Relaxed structures from a DFT study of an adlayer of CO on Rh(211)

They can include metastable forms and reference structures, such as a clean host or a free molecule. Learned potentials proposed many of the starting structures, and made any amorphous part.

A slab (C12O12Rh72), relaxed in rev-vdW-DF2 with the first 36 atoms held:
96
Lattice="10.4379 0 0 -2.0876 10.227 0 0 0 25" pbc="T T F"
Rh 9.394 0.852 6
Rh 7.307 2.557 6
Rh 5.219 4.261 6
Rh 3.131 5.966 6
Rh 1.044 7.67 6
Rh -1.044 9.375 6
Rh 3.479 0 6.778
Rh 1.392 1.704 6.778
Rh -0.696 3.409 6.778
Rh 7.654 5.114 6.778
Rh 5.567 6.818 6.778
Rh 3.479 8.523 6.778
Rh 5.915 0.852 7.556
Rh 3.827 2.557 7.556
Rh 1.74 4.261 7.556
Rh -0.348 5.966 7.556
Rh 8.002 7.67 7.556
Rh 5.915 9.375 7.556
Rh 0 0 8.334
Rh 8.35 1.704 8.334
Rh 6.263 3.409 8.334
Rh 4.175 5.114 8.334
Rh 2.088 6.818 8.334
Rh 0 8.523 8.334
Rh 2.436 0.852 9.112
Rh 0.348 2.557 9.112
Rh 8.698 4.261 9.112
Rh 6.611 5.966 9.112
Rh 4.523 7.67 9.112
Rh 2.436 9.375 9.112
Rh 6.959 0 9.89
Rh 4.871 1.704 9.89
Rh 2.783 3.409 9.89
Rh 0.696 5.114 9.89
Rh -1.392 6.818 9.89
Rh 6.959 8.523 9.89
Rh 9.397 0.855 10.649
Rh 7.309 2.56 10.649
Rh 5.217 4.259 10.636
Rh 3.134 5.968 10.649
Rh 1.046 7.673 10.649
Rh -1.046 9.372 10.636
Rh 1.381 1.69 11.432
Rh 9.736 3.402 11.43
Rh 7.643 5.1 11.432
Rh 5.556 6.804 11.432
Rh 3.474 8.516 11.43
Rh 1.38 10.214 11.432
Rh 5.923 0.847 12.208
Rh 3.821 2.549 12.187
Rh 1.733 4.268 12.208
Rh -0.34 5.96 12.208
Rh 7.996 7.662 12.187
Rh 5.908 9.381 12.208
Rh 6.233 3.401 12.964
Rh 4.173 5.083 12.964
Rh -0.029 8.514 12.964
Rh 8.348 10.197 12.964
Rh 8.33 1.679 13.076
Rh 2.067 6.793 13.076
Rh 0.341 2.516 13.823
Rh 8.66 4.247 13.823
Rh 4.517 7.63 13.823
Rh 2.397 9.361 13.823
Rh 2.401 0.811 13.906
Rh 6.577 5.925 13.906
Rh 6.974 0.019 14.604
Rh 4.935 1.788 14.555
Rh 2.853 3.489 14.556
Rh 0.712 5.132 14.604
Rh -1.328 6.901 14.555
Rh 7.028 8.602 14.556
C 8.994 2.493 14.909
C 2.731 7.607 14.909
C 1.195 1.532 15.378
C 7.52 4.882 15.377
C 5.369 6.645 15.378
C 1.258 9.996 15.377
C 4.401 3.257 15.854
C 8.576 8.372 15.854
O 8.755 2.201 16.03
O 2.492 7.314 16.03
C 6.036 1.027 16.091
C 1.895 4.425 16.09
C -0.227 6.14 16.091
C 6.07 9.538 16.09
O 1.023 1.403 16.525
O 7.427 4.686 16.523
O 5.197 6.515 16.525
O 1.165 9.8 16.524
O 4.764 3.701 16.866
O -1.498 8.815 16.865
O 6.008 1.084 17.252
O 1.962 4.418 17.251
O -0.255 6.197 17.252
O 6.137 9.532 17.251

A slab (C14O14Rh72), relaxed in rev-vdW-DF2 with the first 36 atoms held:
100
Lattice="10.4379 0 0 -2.0876 10.227 0 0 0 25" pbc="T T F"
Rh 9.394 0.852 6
Rh 7.307 2.557 6
Rh 5.219 4.261 6
Rh 3.131 5.966 6
Rh 1.044 7.67 6
Rh -1.044 9.375 6
Rh 3.479 0 6.778
Rh 1.392 1.704 6.778
Rh -0.696 3.409 6.778
Rh 7.654 5.114 6.778
Rh 5.567 6.818 6.778
Rh 3.479 8.523 6.778
Rh 5.915 0.852 7.556
Rh 3.827 2.557 7.556
Rh 1.74 4.261 7.556
Rh -0.348 5.966 7.556
Rh 8.002 7.67 7.556
Rh 5.915 9.375 7.556
Rh 0 0 8.334
Rh 8.35 1.704 8.334
Rh 6.263 3.409 8.334
Rh 4.175 5.114 8.334
Rh 2.088 6.818 8.334
Rh 0 8.523 8.334
Rh 2.436 0.852 9.112
Rh 0.348 2.557 9.112
Rh 8.698 4.261 9.112
Rh 6.611 5.966 9.112
Rh 4.523 7.67 9.112
Rh 2.436 9.375 9.112
Rh 6.959 0 9.89
Rh 4.871 1.704 9.89
Rh 2.783 3.409 9.89
Rh 0.696 5.114 9.89
Rh -1.392 6.818 9.89
Rh 6.959 8.523 9.89
Rh 9.392 0.843 10.627
Rh 7.308 2.561 10.638
Rh 5.219 4.261 10.648
Rh -1.049 9.368 10.64
Rh 3.131 5.969 10.653
Rh 1.036 7.671 10.653
Rh 1.384 1.705 11.412
Rh 9.742 3.4 11.408
Rh 7.653 5.116 11.416
Rh 5.56 6.816 11.426
Rh 3.467 8.515 11.433
Rh 1.381 10.203 11.43
Rh 5.921 0.865 12.196
Rh 3.827 2.582 12.19
Rh 1.733 4.275 12.213
Rh -0.348 5.956 12.208
Rh 7.987 7.678 12.211
Rh 5.904 9.375 12.227
Rh 10.424 0.001 12.944
Rh 8.372 1.663 12.927
Rh 6.263 3.37 13.045
Rh 4.146 5.095 13.059
Rh 2.036 6.814 13.075
Rh -0.038 8.575 13.123
Rh 2.385 0.889 13.739
Rh 8.697 4.162 13.807
Rh 6.596 5.939 13.806
Rh 2.404 9.397 13.846
Rh 0.294 2.481 13.897
Rh 4.499 7.677 13.86
Rh 4.822 1.716 14.535
Rh 7.025 0.119 14.557
Rh 2.798 3.442 14.599
Rh 0.696 5.096 14.605
Rh 9.03 6.77 14.58
Rh 7.002 8.602 14.741
C 6.946 4.128 14.872
C 4.77 5.885 14.877
C 2.492 7.633 14.88
C -0.398 8.463 15.071
C 1.424 1.587 15.364
C 9.51 3.097 15.354
C 4.339 0.077 15.653
C 5.071 8.594 15.68
C 7.517 6.968 15.919
O 6.723 3.902 16.01
O 4.572 5.615 16.009
O 2.276 7.325 16
C 4.102 2.808 16.07
C 1.916 4.474 16.115
C -0.348 5.94 16.128
O -0.214 8.939 16.124
C 6.909 1.056 16.196
C 7.462 9.677 16.222
O 1.399 1.411 16.523
O 9.319 2.91 16.492
O 4.793 8.37 16.802
O 2.116 10.07 16.786
O 7.211 6.611 16.987
O 4.254 2.883 17.217
O 7.601 10.161 17.248
O 6.936 1.392 17.292
O 1.99 4.542 17.271
O -0.397 5.961 17.288

A slab (C14O14Rh72), relaxed in rev-vdW-DF2 with the first 36 atoms held:
100
Lattice="10.4379 0 0 -2.0876 10.227 0 0 0 25" pbc="T T F"
Rh 9.394 0.852 6
Rh 7.307 2.557 6
Rh 5.219 4.261 6
Rh 3.131 5.966 6
Rh 1.044 7.67 6
Rh -1.044 9.375 6
Rh 3.479 0 6.778
Rh 1.392 1.704 6.778
Rh -0.696 3.409 6.778
Rh 7.654 5.114 6.778
Rh 5.567 6.818 6.778
Rh 3.479 8.523 6.778
Rh 5.915 0.852 7.556
Rh 3.827 2.557 7.556
Rh 1.74 4.261 7.556
Rh -0.348 5.966 7.556
Rh 8.002 7.67 7.556
Rh 5.915 9.375 7.556
Rh 0 0 8.334
Rh 8.35 1.704 8.334
Rh 6.263 3.409 8.334
Rh 4.175 5.114 8.334
Rh 2.088 6.818 8.334
Rh 0 8.523 8.334
Rh 2.436 0.852 9.112
Rh 0.348 2.557 9.112
Rh 8.698 4.261 9.112
Rh 6.611 5.966 9.112
Rh 4.523 7.67 9.112
Rh 2.436 9.375 9.112
Rh 6.959 0 9.89
Rh 4.871 1.704 9.89
Rh 2.783 3.409 9.89
Rh 0.696 5.114 9.89
Rh -1.392 6.818 9.89
Rh 6.959 8.523 9.89
Rh 9.396 0.851 10.636
Rh 7.307 2.557 10.622
Rh 5.21 4.253 10.646
Rh 3.127 5.961 10.659
Rh 1.03 7.668 10.656
Rh -1.062 9.37 10.661
Rh 1.371 1.687 11.439
Rh -0.696 3.41 11.421
Rh 7.658 5.109 11.404
Rh 5.56 6.817 11.408
Rh 3.461 8.514 11.42
Rh 1.367 10.207 11.435
Rh 5.914 0.858 12.177
Rh 3.831 2.571 12.208
Rh 1.739 4.287 12.229
Rh -0.356 5.97 12.226
Rh 7.991 7.663 12.209
Rh 5.915 9.371 12.185
Rh 8.35 1.7 12.932
Rh 6.277 3.375 12.923
Rh 4.163 5.085 13.048
Rh 2.032 6.822 13.07
Rh -0.025 8.589 13.119
Rh 10.398 0.04 13.174
Rh 2.423 0.913 13.78
Rh 0.316 2.579 13.817
Rh 6.596 5.872 13.782
Rh 4.479 7.642 13.784
Rh 2.42 9.421 13.841
Rh 8.64 4.181 13.874
Rh 7.004 0.051 14.482
Rh 4.981 1.788 14.609
Rh 2.817 3.447 14.635
Rh 0.709 5.139 14.636
Rh 6.872 8.441 14.608
Rh 9.026 6.822 14.667
C 4.84 5.911 14.883
C 2.605 7.654 14.872
C -0.33 8.49 15.066
C 7.755 10.208 15.095
C 7.358 4.754 15.309
C 9.663 3.245 15.376
C 1.899 1.793 15.511
C 4.393 0.08 15.649
C 6.707 1.455 15.839
C 5.333 8.931 15.922
O 4.644 5.749 16.037
O 2.405 7.374 16.004
C 4.311 2.954 16.079
C 1.984 4.562 16.129
O -0.148 9.011 16.099
O 9.9 0.448 16.165
C -0.274 6.026 16.176
C 7.737 7.522 16.168
O 7.123 4.553 16.436
O 9.574 3.076 16.53
O 1.722 1.544 16.64
O 2.196 10.096 16.788
O 7.069 1.818 16.88
O 4.993 8.666 17.005
O 4.47 3.159 17.208
O 2.097 4.668 17.277
O -0.28 6.061 17.336
O 7.644 7.41 17.318

A slab (C14O14Rh72), relaxed in rev-vdW-DF2 with the first 36 atoms held:
100
Lattice="10.4379 0 0 -2.0876 10.227 0 0 0 25" pbc="T T F"
Rh 9.394 0.852 6
Rh 7.307 2.557 6
Rh 5.219 4.261 6
Rh 3.131 5.966 6
Rh 1.044 7.67 6
Rh -1.044 9.375 6
Rh 3.479 0 6.778
Rh 1.392 1.704 6.778
Rh -0.696 3.409 6.778
Rh 7.654 5.114 6.778
Rh 5.567 6.818 6.778
Rh 3.479 8.523 6.778
Rh 5.915 0.852 7.556
Rh 3.827 2.557 7.556
Rh 1.74 4.261 7.556
Rh -0.348 5.966 7.556
Rh 8.002 7.67 7.556
Rh 5.915 9.375 7.556
Rh 0 0 8.334
Rh 8.35 1.704 8.334
Rh 6.263 3.409 8.334
Rh 4.175 5.114 8.334
Rh 2.088 6.818 8.334
Rh 0 8.523 8.334
Rh 2.436 0.852 9.112
Rh 0.348 2.557 9.112
Rh 8.698 4.261 9.112
Rh 6.611 5.966 9.112
Rh 4.523 7.67 9.112
Rh 2.436 9.375 9.112
Rh 6.959 0 9.89
Rh 4.871 1.704 9.89
Rh 2.783 3.409 9.89
Rh 0.696 5.114 9.89
Rh -1.392 6.818 9.89
Rh 6.959 8.523 9.89
Rh 9.396 0.852 10.638
Rh 7.308 2.559 10.623
Rh 5.211 4.252 10.636
Rh 3.127 5.963 10.65
Rh 1.034 7.667 10.657
Rh -1.06 9.367 10.662
Rh 1.376 1.687 11.437
Rh -0.697 3.415 11.421
Rh 7.658 5.119 11.419
Rh 5.565 6.815 11.413
Rh 3.465 8.518 11.426
Rh 1.373 10.207 11.44
Rh 5.925 0.857 12.181
Rh 3.836 2.566 12.199
Rh 1.739 4.29 12.221
Rh -0.354 5.979 12.23
Rh 7.991 7.666 12.219
Rh 5.915 9.368 12.193
Rh 8.353 1.705 12.934
Rh 6.278 3.391 12.92
Rh 4.17 5.084 12.941
Rh 2.049 6.822 13.074
Rh -0.011 8.593 13.117
Rh 10.414 0.046 13.164
Rh 2.44 0.927 13.786
Rh 0.324 2.596 13.787
Rh 4.491 7.596 13.807
Rh 2.444 9.419 13.843
Rh 8.639 4.196 13.876
Rh 6.551 5.861 13.855
Rh 7.018 0.059 14.499
Rh 5.002 1.806 14.597
Rh 2.854 3.485 14.621
Rh 0.72 5.145 14.629
Rh 6.885 8.472 14.647
Rh 9.038 6.839 14.682
C 2.669 7.635 14.884
C -0.283 8.49 15.064
C 7.838 10.221 15.084
C 5.129 6.3 15.227
C 9.71 3.263 15.364
C 7.407 4.78 15.353
C 2.02 1.803 15.536
C 4.457 0.077 15.651
C 6.721 1.529 15.799
C 4.386 3.086 16.011
O 2.43 7.38 16.016
C 5.448 9.129 16.035
O 10.017 0.472 16.148
C 2.045 4.604 16.106
O -0.075 9.009 16.094
C -0.25 6.026 16.178
C 7.813 7.58 16.201
O 4.862 6.058 16.338
O 9.638 3.081 16.518
O 7.234 4.594 16.493
O 1.847 1.576 16.669
O 7.112 1.902 16.827
O 2.276 10.111 16.795
O 4.613 3.363 17.113
O 5.169 8.912 17.142
O 2.173 4.736 17.251
O -0.248 6.054 17.338
O 7.744 7.506 17.355

A slab (C14O14Rh72), relaxed in rev-vdW-DF2 with the first 36 atoms held:
100
Lattice="10.4379 0 0 -2.0876 10.227 0 0 0 25" pbc="T T F"
Rh 9.394 0.852 6
Rh 7.307 2.557 6
Rh 5.219 4.261 6
Rh 3.131 5.966 6
Rh 1.044 7.67 6
Rh -1.044 9.375 6
Rh 3.479 0 6.778
Rh 1.392 1.704 6.778
Rh -0.696 3.409 6.778
Rh 7.654 5.114 6.778
Rh 5.567 6.818 6.778
Rh 3.479 8.523 6.778
Rh 5.915 0.852 7.556
Rh 3.827 2.557 7.556
Rh 1.74 4.261 7.556
Rh -0.348 5.966 7.556
Rh 8.002 7.67 7.556
Rh 5.915 9.375 7.556
Rh 0 0 8.334
Rh 8.35 1.704 8.334
Rh 6.263 3.409 8.334
Rh 4.175 5.114 8.334
Rh 2.088 6.818 8.334
Rh 0 8.523 8.334
Rh 2.436 0.852 9.112
Rh 0.348 2.557 9.112
Rh 8.698 4.261 9.112
Rh 6.611 5.966 9.112
Rh 4.523 7.67 9.112
Rh 2.436 9.375 9.112
Rh 6.959 0 9.89
Rh 4.871 1.704 9.89
Rh 2.783 3.409 9.89
Rh 0.696 5.114 9.89
Rh -1.392 6.818 9.89
Rh 6.959 8.523 9.89
Rh 9.383 0.836 10.631
Rh 7.309 2.563 10.637
Rh 5.214 4.257 10.643
Rh 3.125 5.963 10.646
Rh -1.054 9.363 10.643
Rh 1.037 7.673 10.653
Rh 1.383 1.708 11.408
Rh 9.742 3.403 11.409
Rh 7.654 5.12 11.419
Rh 5.556 6.811 11.435
Rh 3.466 8.521 11.424
Rh 1.383 10.209 11.429
Rh 5.917 0.874 12.209
Rh 3.828 2.577 12.196
Rh 1.727 4.273 12.222
Rh -0.339 5.953 12.21
Rh 7.992 7.683 12.205
Rh 5.899 9.38 12.226
Rh 10.425 0.007 12.944
Rh 8.363 1.668 12.926
Rh 6.247 3.386 13.046
Rh 4.191 5.149 13.07
Rh 2.052 6.807 13.071
Rh -0.035 8.575 13.116
Rh 2.388 0.9 13.721
Rh 8.689 4.156 13.818
Rh 6.621 5.964 13.793
Rh 4.514 7.695 13.807
Rh 2.403 9.387 13.846
Rh 0.299 2.487 13.88
Rh 9.045 6.775 14.55
Rh 7.028 0.117 14.559
Rh 4.819 1.693 14.579
Rh 0.673 5.089 14.646
Rh 2.821 3.474 14.707
Rh 7.001 8.602 14.71
C 6.915 4.115 14.851
C 2.487 7.618 14.864
C 4.065 5.059 15.033
C -0.396 8.469 15.066
C 1.424 1.587 15.347
C 9.482 3.059 15.337
C 5.063 8.534 15.625
C 4.363 0.024 15.664
C 7.389 6.855 15.773
O 6.662 3.892 15.986
O 4.442 5.543 16.031
O 2.285 7.289 15.982
C -0.396 5.967 16.134
O -0.21 8.93 16.124
C 6.92 1.023 16.214
C 4.088 2.651 16.168
C 1.733 4.371 16.206
C 7.459 9.591 16.258
O 1.355 1.353 16.496
O 9.283 2.848 16.47
O 4.777 8.296 16.744
O 2.146 9.992 16.792
O 7.111 6.508 16.857
O 6.943 1.352 17.313
O 4.195 2.726 17.319
O -0.471 6.013 17.292
O 7.591 10.029 17.305
O 1.764 4.354 17.366

A slab (C15O15Rh72), relaxed in rev-vdW-DF2 with the first 36 atoms held:
102
Lattice="10.4379 0 0 -2.0876 10.227 0 0 0 25" pbc="T T F"
Rh 9.394 0.852 6
Rh 7.307 2.557 6
Rh 5.219 4.261 6
Rh 3.131 5.966 6
Rh 1.044 7.67 6
Rh -1.044 9.375 6
Rh 3.479 0 6.778
Rh 1.392 1.704 6.778
Rh -0.696 3.409 6.778
Rh 7.654 5.114 6.778
Rh 5.567 6.818 6.778
Rh 3.479 8.523 6.778
Rh 5.915 0.852 7.556
Rh 3.827 2.557 7.556
Rh 1.74 4.261 7.556
Rh -0.348 5.966 7.556
Rh 8.002 7.67 7.556
Rh 5.915 9.375 7.556
Rh 0 0 8.334
Rh 8.35 1.704 8.334
Rh 6.263 3.409 8.334
Rh 4.175 5.114 8.334
Rh 2.088 6.818 8.334
Rh 0 8.523 8.334
Rh 2.436 0.852 9.112
Rh 0.348 2.557 9.112
Rh 8.698 4.261 9.112
Rh 6.611 5.966 9.112
Rh 4.523 7.67 9.112
Rh 2.436 9.375 9.112
Rh 6.959 0 9.89
Rh 4.871 1.704 9.89
Rh 2.783 3.409 9.89
Rh 0.696 5.114 9.89
Rh -1.392 6.818 9.89
Rh 6.959 8.523 9.89
Rh 9.393 0.842 10.625
Rh 7.304 2.553 10.645
Rh 1.04 7.667 10.645
Rh -1.054 9.371 10.625
Rh 5.213 4.254 10.655
Rh 3.126 5.958 10.655
Rh 1.39 1.702 11.416
Rh 9.73 3.399 11.405
Rh 7.649 5.112 11.418
Rh 5.561 6.811 11.43
Rh 3.479 8.517 11.418
Rh 1.384 10.213 11.405
Rh 5.91 0.857 12.195
Rh 3.841 2.564 12.23
Rh 1.745 4.276 12.231
Rh -0.342 5.962 12.195
Rh 7.976 7.676 12.211
Rh 5.926 9.349 12.212
Rh 8.42 1.677 13.034
Rh 6.269 3.36 13.036
Rh 2.039 6.814 13.036
Rh -0.041 8.585 13.034
Rh 8.341 10.216 12.952
Rh 4.154 5.088 13.055
Rh 2.415 0.875 13.778
Rh 0.375 2.541 13.779
Rh 8.719 4.204 13.796
Rh 6.603 5.923 13.844
Rh 4.483 7.654 13.844
Rh 2.376 9.383 13.796
Rh 6.968 0.012 14.55
Rh -1.382 6.83 14.55
Rh 4.871 1.698 14.68
Rh 2.804 3.434 14.658
Rh 0.69 5.112 14.68
C 6.963 4.025 14.845
C 2.552 7.627 14.846
C 8.544 1.195 14.94
C 4.778 5.852 14.877
Rh 6.951 8.513 14.88
C -0.537 8.61 14.94
C 1.459 1.786 15.355
C 4.07 0.018 15.574
C -0.796 3.99 15.573
C 7.44 6.698 15.811
C 5.075 8.629 15.811
O 9.071 1.422 15.963
O 6.735 3.754 15.974
O 4.569 5.596 16.012
O 2.332 7.349 15.974
O -0.42 9.171 15.964
C 6.259 1.09 16.122
C -0.183 6.35 16.122
C 4.059 2.817 16.171
C 1.949 4.54 16.171
O 1.27 1.554 16.492
C 7.516 9.204 16.57
O 9.433 3.769 16.7
O 1.807 9.995 16.701
O 7.235 6.298 16.895
O 4.724 8.349 16.895
O 6.463 1.205 17.256
O 4.151 2.906 17.322
O 2.018 4.647 17.322
O -0.112 6.572 17.256
O 7.711 9.443 17.667

A slab (C15O15Rh72), relaxed in rev-vdW-DF2 with the first 36 atoms held:
102
Lattice="10.4379 0 0 -2.0876 10.227 0 0 0 25" pbc="T T F"
Rh 9.394 0.852 6
Rh 7.307 2.557 6
Rh 5.219 4.261 6
Rh 3.131 5.966 6
Rh 1.044 7.67 6
Rh -1.044 9.375 6
Rh 3.479 0 6.778
Rh 1.392 1.704 6.778
Rh -0.696 3.409 6.778
Rh 7.654 5.114 6.778
Rh 5.567 6.818 6.778
Rh 3.479 8.523 6.778
Rh 5.915 0.852 7.556
Rh 3.827 2.557 7.556
Rh 1.74 4.261 7.556
Rh -0.348 5.966 7.556
Rh 8.002 7.67 7.556
Rh 5.915 9.375 7.556
Rh 0 0 8.334
Rh 8.35 1.704 8.334
Rh 6.263 3.409 8.334
Rh 4.175 5.114 8.334
Rh 2.088 6.818 8.334
Rh 0 8.523 8.334
Rh 2.436 0.852 9.112
Rh 0.348 2.557 9.112
Rh 8.698 4.261 9.112
Rh 6.611 5.966 9.112
Rh 4.523 7.67 9.112
Rh 2.436 9.375 9.112
Rh 6.959 0 9.89
Rh 4.871 1.704 9.89
Rh 2.783 3.409 9.89
Rh 0.696 5.114 9.89
Rh -1.392 6.818 9.89
Rh 6.959 8.523 9.89
Rh 9.383 0.842 10.66
Rh 7.299 2.544 10.66
Rh 5.207 4.251 10.66
Rh 3.124 5.953 10.66
Rh 1.032 7.66 10.66
Rh -1.051 9.362 10.66
Rh 1.366 1.673 11.399
Rh 9.74 3.406 11.39
Rh 7.628 5.082 11.398
Rh 5.565 6.815 11.39
Rh 3.454 8.492 11.399
Rh 1.39 10.225 11.39
Rh 5.921 0.848 12.215
Rh 3.821 2.562 12.215
Rh 1.745 4.257 12.215
Rh -0.354 5.97 12.215
Rh 8.008 7.666 12.215
Rh 5.909 9.38 12.215
Rh 8.363 1.72 13.054
Rh 6.231 3.369 13.138
Rh 4.188 5.129 13.054
Rh 2.055 6.778 13.14
Rh 0.013 8.538 13.054
Rh 8.318 10.187 13.14
Rh 2.394 0.86 13.753
Rh 0.364 2.518 13.752
Rh 8.657 4.269 13.753
Rh 6.627 5.927 13.752
Rh 4.482 7.678 13.753
Rh 2.451 9.336 13.752
Rh 7.002 0.053 14.582
Rh 4.789 1.604 14.617
Rh 2.826 3.462 14.581
Rh 0.613 5.012 14.616
Rh -1.348 6.871 14.582
Rh 6.876 8.421 14.616
C 9.087 2.608 14.883
C 4.911 6.017 14.882
C 0.739 9.426 14.883
C 5.993 3.08 15.129
C 1.82 6.491 15.128
C 8.082 9.899 15.128
C 1.639 2.004 15.413
C 7.901 5.417 15.414
C 3.727 8.824 15.414
O 8.933 2.418 16.043
O 4.757 5.826 16.043
O 0.583 9.236 16.043
O 6.253 3.397 16.225
O 2.076 6.806 16.224
O 8.339 10.214 16.225
C 7.364 0.498 16.383
C 4.459 1.2 16.425
C 3.188 3.907 16.383
C 0.286 4.61 16.424
C -0.986 7.315 16.384
C 6.548 8.017 16.424
O 1.474 1.803 16.561
O 7.736 5.213 16.562
O 3.561 8.621 16.562
O 7.466 0.621 17.516
O 4.315 1.023 17.547
O 3.29 4.03 17.516
O 0.141 4.433 17.546
O -0.884 7.439 17.517
O 6.403 7.84 17.546

A slab (C15O15Rh72), relaxed in rev-vdW-DF2 with the first 36 atoms held:
102
Lattice="10.4379 0 0 -2.0876 10.227 0 0 0 25" pbc="T T F"
Rh 9.394 0.852 6
Rh 7.307 2.557 6
Rh 5.219 4.261 6
Rh 3.131 5.966 6
Rh 1.044 7.67 6
Rh -1.044 9.375 6
Rh 3.479 0 6.778
Rh 1.392 1.704 6.778
Rh -0.696 3.409 6.778
Rh 7.654 5.114 6.778
Rh 5.567 6.818 6.778
Rh 3.479 8.523 6.778
Rh 5.915 0.852 7.556
Rh 3.827 2.557 7.556
Rh 1.74 4.261 7.556
Rh -0.348 5.966 7.556
Rh 8.002 7.67 7.556
Rh 5.915 9.375 7.556
Rh 0 0 8.334
Rh 8.35 1.704 8.334
Rh 6.263 3.409 8.334
Rh 4.175 5.114 8.334
Rh 2.088 6.818 8.334
Rh 0 8.523 8.334
Rh 2.436 0.852 9.112
Rh 0.348 2.557 9.112
Rh 8.698 4.261 9.112
Rh 6.611 5.966 9.112
Rh 4.523 7.67 9.112
Rh 2.436 9.375 9.112
Rh 6.959 0 9.89
Rh 4.871 1.704 9.89
Rh 2.783 3.409 9.89
Rh 0.696 5.114 9.89
Rh -1.392 6.818 9.89
Rh 6.959 8.523 9.89
Rh 9.393 0.842 10.625
Rh 7.304 2.553 10.645
Rh 1.04 7.667 10.645
Rh -1.054 9.371 10.625
Rh 5.213 4.255 10.654
Rh 3.126 5.959 10.654
Rh 1.389 1.702 11.416
Rh 9.731 3.399 11.405
Rh 7.649 5.112 11.418
Rh 5.561 6.811 11.431
Rh 3.478 8.517 11.418
Rh 1.383 10.214 11.405
Rh 5.909 0.857 12.195
Rh 3.841 2.565 12.23
Rh 1.745 4.277 12.23
Rh -0.342 5.962 12.195
Rh 7.976 7.676 12.211
Rh 5.925 9.35 12.211
Rh 8.421 1.677 13.036
Rh 6.269 3.36 13.037
Rh 2.038 6.815 13.037
Rh -0.041 8.586 13.036
Rh 8.341 10.216 12.952
Rh 4.154 5.088 13.056
Rh 2.415 0.877 13.78
Rh 0.375 2.542 13.779
Rh 8.718 4.204 13.797
Rh 6.603 5.923 13.846
Rh 4.482 7.655 13.846
Rh 2.375 9.384 13.797
Rh 6.967 0.013 14.547
Rh -1.382 6.829 14.547
Rh 4.87 1.699 14.679
Rh 2.805 3.437 14.658
Rh 0.69 5.111 14.679
C 6.963 4.023 14.846
C 2.548 7.628 14.847
C 8.541 1.196 14.942
C 4.777 5.851 14.878
Rh 6.951 8.514 14.874
C -0.537 8.609 14.942
C 1.453 1.78 15.354
C 4.066 0.021 15.573
C -0.795 3.989 15.574
C 7.436 6.696 15.805
C 5.073 8.625 15.805
O 9.065 1.423 15.967
O 6.736 3.753 15.975
O 4.568 5.595 16.013
O 2.329 7.352 15.976
O -0.421 9.167 15.968
C 6.256 1.089 16.122
C -0.185 6.348 16.122
C 4.059 2.82 16.17
C 1.95 4.541 16.17
O 1.267 1.553 16.493
C 7.514 9.204 16.564
O 9.434 3.767 16.701
O 1.803 9.999 16.701
O 7.233 6.298 16.891
O 4.724 8.348 16.891
O 6.46 1.202 17.256
O 4.151 2.909 17.321
O 2.018 4.649 17.321
O -0.115 6.569 17.255
O 7.708 9.444 17.661

A slab (C15O15Rh72), relaxed in rev-vdW-DF2 with the first 36 atoms held:
102
Lattice="10.4379 0 0 -2.0876 10.227 0 0 0 25" pbc="T T F"
Rh 9.394 0.852 6
Rh 7.307 2.557 6
Rh 5.219 4.261 6
Rh 3.131 5.966 6
Rh 1.044 7.67 6
Rh -1.044 9.375 6
Rh 3.479 0 6.778
Rh 1.392 1.704 6.778
Rh -0.696 3.409 6.778
Rh 7.654 5.114 6.778
Rh 5.567 6.818 6.778
Rh 3.479 8.523 6.778
Rh 5.915 0.852 7.556
Rh 3.827 2.557 7.556
Rh 1.74 4.261 7.556
Rh -0.348 5.966 7.556
Rh 8.002 7.67 7.556
Rh 5.915 9.375 7.556
Rh 0 0 8.334
Rh 8.35 1.704 8.334
Rh 6.263 3.409 8.334
Rh 4.175 5.114 8.334
Rh 2.088 6.818 8.334
Rh 0 8.523 8.334
Rh 2.436 0.852 9.112
Rh 0.348 2.557 9.112
Rh 8.698 4.261 9.112
Rh 6.611 5.966 9.112
Rh 4.523 7.67 9.112
Rh 2.436 9.375 9.112
Rh 6.959 0 9.89
Rh 4.871 1.704 9.89
Rh 2.783 3.409 9.89
Rh 0.696 5.114 9.89
Rh -1.392 6.818 9.89
Rh 6.959 8.523 9.89
Rh 9.394 0.85 10.626
Rh 7.304 2.566 10.646
Rh 3.143 5.968 10.641
Rh 1.049 7.661 10.624
Rh -1.058 9.369 10.617
Rh 5.21 4.248 10.662
Rh 1.392 1.694 11.412
Rh 9.732 3.416 11.418
Rh 7.65 5.114 11.425
Rh 5.564 6.815 11.428
Rh 3.481 8.52 11.411
Rh 1.392 10.217 11.397
Rh 5.922 0.866 12.195
Rh 3.825 2.546 12.239
Rh 1.751 4.27 12.203
Rh -0.349 5.967 12.203
Rh 7.977 7.65 12.249
Rh 5.917 9.355 12.223
Rh 8.33 10.193 12.929
Rh 8.355 1.648 13.038
Rh 6.261 3.374 13.048
Rh 4.148 5.087 13.046
Rh 2.037 6.811 13.017
Rh -0.028 8.549 12.959
Rh 2.407 0.837 13.78
Rh 0.345 2.485 13.805
Rh 8.707 4.253 13.838
Rh 4.464 7.645 13.849
Rh 2.382 9.381 13.806
Rh 6.602 5.942 13.878
Rh 6.919 0.008 14.515
Rh 0.713 5.08 14.539
Rh 4.858 1.683 14.683
Rh 2.776 3.381 14.671
C 9.187 1.839 14.826
Rh -1.316 6.902 14.83
C 2.449 7.618 14.831
Rh 6.932 8.57 14.813
C -0.623 8.742 14.789
C 6.939 4.052 14.869
C 4.721 5.845 14.871
C 1.416 2.085 15.503
C 4.131 0.014 15.616
O -0.474 9.595 15.617
C -0.823 4.429 15.674
C 5.012 8.628 15.747
C 7.253 6.738 15.784
O 8.957 1.653 15.966
O 6.715 3.768 15.995
O 4.493 5.58 16
O 2.202 7.335 15.953
C 6.367 1.066 16.102
C 1.886 4.639 16.108
C 4.053 2.806 16.182
C 7.447 9.359 16.461
O 1.212 1.758 16.611
C -0.569 6.909 16.582
O 1.829 9.959 16.728
O 9.392 4.157 16.789
O 4.687 8.352 16.843
O 7.003 6.398 16.884
O 6.513 1.198 17.243
O 4.135 2.908 17.333
O 1.939 4.784 17.257
O 7.68 9.634 17.545
O -0.236 7.032 17.666
